Relaxed crystal structures

LuYAl2O6 (Pmn21), relaxed in HSE06:
{"group": "Pmn2_1", "cell": {"a": 7.333, "b": 5.331, "c": 5.133}, "sites": [["Lu", "2a", 0, 0.8114, 0.985], ["Y", "2a", 0, 0.3068, 0.5138], ["Al", "4b", 0.2499, 0.7497, 0.5004], ["O", "2a", 0, 0.223, 0.0873], ["O", "2a", 0, 0.7249, 0.4055], ["O", "4b", 0.2031, 0.0444, 0.7053], ["O", "4b", 0.2016, 0.549, 0.8003]]}

YAl(BO3)2 (R-3), relaxed in HSE06:
{"group": "R-3", "cell": {"a": 4.693, "c": 15.291}, "sites": [["Y", "3a", 0, 0, 0], ["Al", "3b", 0, 0, 0.5], ["B", "6c", 0, 0, 0.2374], ["O", "18f", 0.2696, -0.0409, 0.2408]]}

LaYSc2O6 (Pmc21), relaxed in PBE0:
{"group": "Pmc2_1", "cell": {"a": 8.006, "b": 5.53, "c": 5.748}, "sites": [["Y", "2a", 0, 0.733, 0.06], ["La", "2b", 0.5, 0.7636, 0.9502], ["Sc", "4c", 0.2416, 0.2465, 0.0007], ["O", "2a", 0, 0.8806, 0.4415], ["O", "2b", 0.5, 0.6542, 0.5321], ["O", "4c", 0.1799, 0.4477, 0.3019], ["O", "4c", 0.2994, 0.0566, 0.6954]]}

Y2ScAlO6 (P21/c), relaxed in HSE06:
{"group": "P2_1/n", "cell": {"a": 5.284, "b": 5.536, "c": 7.625, "beta": 90.34}, "sites": [["Y", "4e", -0.0173, 0.0618, 0.2499], ["Al", "2b", 0.5, 0, 0], ["Sc", "2c", 0, 0.5, 0], ["O", "4e", 0.109, 0.4598, 0.2614], ["O", "4e", 0.6854, 0.2918, 0.0591], ["O", "4e", 0.7918, 0.8112, 0.055]]}

Y3ScO6 (R-3), relaxed in PBE0:
{"group": "R-3", "cell": {"a": 9.419, "c": 10.953}, "sites": [["Sc", "3a", 0, 0, 0], ["Sc", "3b", 0, 0, 0.5], ["Y", "18f", 0.0412, 0.2669, 0.2061], ["O", "18f", 0.0279, 0.2096, 0.4035], ["O", "18f", 0.1855, 0.1578, 0.1205]]}

Li2LuYO4 (I-4m2), relaxed in PBE0:
{"group": "I-4m2", "cell": {"a": 4.377, "c": 10.326}, "sites": [["Y", "2a", 0, 0, 0], ["Lu", "2c", 0, 0.5, 0.25], ["Li", "2b", 0, 0, 0.5], ["Li", "2d", 0, 0.5, 0.75], ["O", "4e", 0, 0, 0.224], ["O", "4f", 0, 0.5, 0.0316]]}

CaYScHfO6 (Pc), relaxed in HSE06:
{"group": "Pn", "cell": {"a": 5.488, "b": 5.73, "c": 7.933, "beta": 89.74}, "sites": [["Y", "2a", 0.982, 0.8157, 0.25], ["Ca", "2a", 0.0155, 0.7036, 0.7521], ["Hf", "2a", 0.5026, 0.7435, 0.0018], ["Sc", "2a", 0.0024, 0.2545, 0.0022], ["O", "2a", 0.11, 0.1982, 0.2538], ["O", "2a", 0.8741, 0.2952, 0.75], ["O", "2a", 0.7093, 0.0383, 0.0656], ["O", "2a", 0.3209, 0.4389, 0.9377], ["O", "2a", 0.8165, 0.5613, 0.0649], ["O", "2a", 0.2103, 0.955, 0.9431]]}

YScO3 (P63cm), relaxed in HSE06:
{"group": "P6_3cm", "cell": {"a": 6.159, "c": 12.159}, "sites": [["Y", "2a", 0, 0, 0.275], ["Y", "4b", "1/3", "2/3", 0.2381], ["Sc", "6c", 0.3337, 0, 0.0031], ["O", "6c", 0.3093, 0, 0.1707], ["O", "6c", 0.6422, 0, 0.3365], ["O", "2a", 0, 0, 0.4781], ["O", "4b", "1/3", "2/3", 0.0218]]}

YScO3 (Ibca), relaxed in HSE06:
{"group": "Ibca", "cell": {"a": 10.175, "b": 10.195, "c": 10.275}, "sites": [["Sc", "8b", 0.25, 0.25, 0.25], ["Sc", "8c", -0.0377, 0, 0.25], ["Y", "8d", 0.25, -0.0323, 0], ["Y", "8e", 0, 0.25, -0.0363], ["O", "16f", 0.3899, 0.1505, 0.3748], ["O", "16f", 0.3839, 0.3916, 0.1612], ["O", "16f", 0.1575, 0.3779, 0.3816]]}

YScO3 (R3c), relaxed in HSE06:
{"group": "R3c", "cell": {"a": 5.549, "c": 14.394}, "sites": [["Sc", "6a", 0, 0, 0], ["Y", "6a", 0, 0, 0.2821], ["O", "18b", 0.0588, 0.3563, 0.0658]]}
